Relaxed structures: C2/m Zn2V2O7(021) on I-42d CuGaS2(110)

1 cell of Zn2V2O7(021) on 1 of CuGaS2(110), with [100] along [1-11]; the film is strained by −0.1% and −5.0% in the plane and +2.8% along its normal. The learned potential PET-MAD placed the film on the substrate, for up to three pairs of terminations. DFT then relaxed up to 6 Å on each side of the interface, with the rest of the substrate held and the rest of the film rigid, and the same atoms of each slab alone.

The interface (12 Cu, 12 Ga, 42 O, 24 S, 12 V and 12 Zn atoms), relaxed in r2SCAN+rVV10:
114
Lattice="6.4373 0 0 -2.0646 6.0972 0 0 0 56" pbc="T T F"
S 3.248 2.337 6.873
S -1.048 5.406 7.197
Ga 2.928 0.373 7.718
Cu 5.068 3.237 7.726
Cu 2.353 2.87 8.894
S 0.088 2.283 9.105
S 2.195 5.25 9.072
Ga 4.312 6.092 9.07
S 3.263 2.287 10.939
Ga -1.013 3.061 10.949
Cu 1.143 6.093 10.934
S -1.018 5.346 10.956
Cu 0 0 12.825
S 0.029 2.285 12.827
Ga 2.186 3.049 12.825
S 2.218 5.337 12.823
Ga 3.219 0 14.701
S 3.25 2.288 14.703
Cu -1.032 3.049 14.701
S -1.003 5.334 14.699
Ga 0 0 16.577
S 0.031 2.288 16.575
Cu 2.186 3.049 16.577
S 2.216 5.334 16.578
Cu 3.219 0 18.452
S 3.248 2.285 18.451
Ga -1.032 3.049 18.452
S -1.001 5.337 18.454
Cu 0 0 20.328
S 0.029 2.285 20.33
Ga 2.186 3.049 20.328
S 2.218 5.337 20.326
Ga 3.219 0 22.204
S 3.25 2.288 22.206
Cu -1.032 3.049 22.204
S -1.003 5.334 22.202
S 0.015 2.283 24.055
Cu 2.161 3.064 24.056
S 2.213 5.339 24.117
Ga -2.052 6.095 24.096
S 3.216 2.207 25.878
Ga 5.35 3.022 25.94
S -0.956 5.316 25.959
Cu 1.286 6.006 26.195
Cu 6.022 0.053 27.377
Ga 2.043 3.042 27.653
S -0.095 2.247 27.792
S 2.155 5.202 28.186
O 2.918 2.069 29.026
O 0.949 1.01 30.383
V 2.986 1.56 30.616
O 0.101 3.676 30.721
O 4.76 1.646 30.89
Zn -0.899 5.263 31.003
V -0.087 2.086 31.253
O 0.899 6.04 31.303
Zn 2.149 4.656 31.423
O 2.45 2.754 31.702
O 3.964 5.129 32.073
O 0.105 1.974 32.964
O 1.954 4.531 33.597
Zn 1.919 2.527 33.79
V 4.091 4.983 33.856
O -0.608 5.346 34.032
O 3.271 1.154 34.084
O 4.128 3.445 34.453
Zn 5.368 1.975 34.644
V 1.008 5.654 34.562
O 5.502 0.02 34.979
O 0.76 2.559 35.43
O 1.137 5.486 36.264
O 5.014 1.917 36.745
Zn 3.065 6.021 37.047
V 0.896 2.368 37.137
O 4.409 4.593 37.266
O 2.566 2.701 37.481
O 0.729 0.802 37.699
V 4.238 3.025 37.826
Zn 0.006 5.468 37.916
O 0.116 3.473 38.218
O 1.934 6.002 38.698
O 4.376 2.831 39.533
O -0.249 5.36 40.014
Zn -0.134 3.366 40.315
V 2.071 5.811 40.406
O 1.211 1.938 40.534
O 5.805 0.046 40.749
O 1.903 4.245 40.967
V 1.04 0.37 41.094
Zn 3.245 2.814 41.184
O 3.355 0.818 41.486
O 5.173 3.348 41.966
O 1.177 0.177 42.801
O 2.94 2.708 43.277
Zn 3.036 0.74 43.587
O 2.316 5.419 43.644
V 5.334 3.188 43.66
O 0.531 3.563 44.09
O 5.217 1.62 44.209
V 2.246 3.913 44.304
Zn 0.134 0.237 44.568
O 4.425 4.305 44.656
O 1.996 0.594 45.288
O 2.318 3.856 46.059
O 6.043 0.057 46.594
Zn 4.155 4.228 46.713
V 2.333 0.875 46.98
O 3.836 1.618 46.993
Zn 0.9 3.822 47.359
O -0.911 3.248 47.453
V 5.616 1.401 47.655
O 1.135 1.893 47.776
O 0.473 5.587 47.862
O 5.368 0.867 49.112

The strained slab of C2/m Zn2V2O7(021) alone (42 O, 12 V and 12 Zn atoms), relaxed in r2SCAN+rVV10:
66
Lattice="6.4373 0 0 -2.0646 6.0972 0 0 0 33.6" pbc="T T F"
O 3.012 1.826 6.806
O 0.785 0.794 8.146
O -0.623 3.202 8.07
V 2.747 1.289 8.259
O 0.778 5.538 8.441
Zn -1.038 4.972 8.542
O 4.517 1.066 8.947
V -0.413 1.811 8.947
Zn 2.152 4.567 9.193
O 2.308 2.63 9.315
O 3.983 4.933 9.855
O -0.068 2.091 10.636
Zn 1.799 2.455 11.349
O 1.886 4.482 11.263
V 4.04 4.864 11.611
O 3.128 1.052 11.694
O -0.67 5.184 11.834
Zn 5.329 1.954 12.335
O 3.972 3.35 12.265
V 0.955 5.583 12.256
O 3.368 6.082 12.639
O 0.754 2.516 13.117
O 1.131 5.442 13.951
O 5.008 1.874 14.433
Zn 3.058 5.977 14.734
V 0.89 2.325 14.824
O 4.403 4.549 14.953
O 2.56 2.658 15.168
O 0.722 0.759 15.386
V 4.232 2.982 15.513
Zn 0 5.425 15.603
O 0.109 3.429 15.905
O 1.928 5.959 16.385
O 4.37 2.788 17.22
O -0.255 5.316 17.701
Zn -0.14 3.323 18.002
V 2.064 5.767 18.093
O 1.205 1.894 18.221
O 5.798 0.003 18.436
O 1.896 4.202 18.654
V 1.033 0.327 18.781
Zn 3.239 2.77 18.871
O 3.348 0.775 19.173
O 5.167 3.304 19.653
O 1.171 0.133 20.488
O 2.934 2.664 20.964
Zn 3.03 0.696 21.274
V 5.327 3.145 21.347
O 2.309 5.375 21.331
O 0.525 3.519 21.777
O 5.21 1.577 21.896
V 2.239 3.87 21.991
Zn 0.127 0.194 22.255
O 4.419 4.262 22.343
O 1.989 0.55 22.975
O 2.312 3.813 23.746
O 6.036 0.013 24.282
Zn 4.148 4.184 24.4
V 2.326 0.832 24.667
O 3.83 1.574 24.68
Zn 0.894 3.778 25.046
O -0.918 3.204 25.14
V 5.609 1.358 25.342
O 1.128 1.85 25.463
O 0.466 5.543 25.549
O 5.361 0.824 26.799
